Relaxed structures: P63/mmc Ti(10-10) on Pmmn RuB2(001)

1 cell of Ti(10-10) on 1 of RuB2(001), with [1-210] along [100]; the film is strained by +0.2% and −2.4% in the plane and +1.5% along its normal. The learned potential PET-MAD placed the film on the substrate, for up to three pairs of terminations. DFT then relaxed up to 6 Å on each side of the interface, with the rest of the substrate held and the rest of the film rigid, and the same atoms of each slab alone.

The interface (12 B, 6 Ru and 10 Ti atoms), relaxed in r2SCAN+rVV10:
28
Lattice="2.8609 0 0 0 4.6449 0 0 0 38.4" pbc="T T F"
Ru 1.43 2.322 7.602
B 2.859 0.849 8.272
B 0 3.797 8.271
B 1.43 1.388 9.427
B 1.43 3.258 9.427
Ru 0 0 10.311
Ru 1.43 2.324 11.491
B 0 0.907 12.345
B 0 3.738 12.345
B 1.43 1.415 13.457
B 1.43 3.229 13.457
Ru 2.856 0 14.312
Ru 1.455 2.322 15.497
B 0.013 0.925 16.389
B 0.013 3.72 16.389
B 1.444 1.46 17.52
B 1.444 3.185 17.521
Ru 0.046 0 18.355
Ti 0.924 2.322 19.612
Ti 2.115 0 20.761
Ti 2.297 2.322 22.281
Ti 0.819 0 23.267
Ti 0.837 2.322 24.879
Ti 2.267 4.644 25.814
Ti 2.266 2.323 27.436
Ti 0.83 0.001 28.373
Ti 0.831 2.318 29.904
Ti 2.258 4.644 30.802

The slab of Pmmn RuB2(001) alone (12 B and 6 Ru atoms), relaxed in r2SCAN+rVV10:
18
Lattice="2.8609 0 0 0 4.6449 0 0 0 24" pbc="T T F"
Ru 1.43 2.322 6.701
B 2.859 0.849 7.371
B 0 3.797 7.369
B 1.43 1.388 8.526
B 1.43 3.258 8.526
Ru 0 0 9.409
Ru 1.43 2.324 10.589
B 0 0.907 11.443
B 0 3.738 11.443
B 1.43 1.415 12.556
B 1.43 3.229 12.556
Ru 0 0 13.412
Ru 1.43 2.323 14.609
B 2.86 0.929 15.475
B 2.86 3.716 15.475
B 1.43 1.458 16.638
B 1.43 3.188 16.638
Ru 2.86 0 17.321

The strained slab of P63/mmc Ti(10-10) alone (10 Ti atoms), relaxed in r2SCAN+rVV10:
10
Lattice="2.8609 0 0 0 4.6449 0 0 0 24" pbc="T T F"
Ti 0.821 2.311 6.505
Ti 2.249 4.633 7.401
Ti 2.25 2.311 8.958
Ti 0.819 4.633 9.903
Ti 0.821 2.31 11.531
Ti 2.251 4.633 12.466
Ti 2.25 2.311 14.088
Ti 0.814 4.635 15.025
Ti 0.815 2.307 16.556
Ti 2.242 4.633 17.454
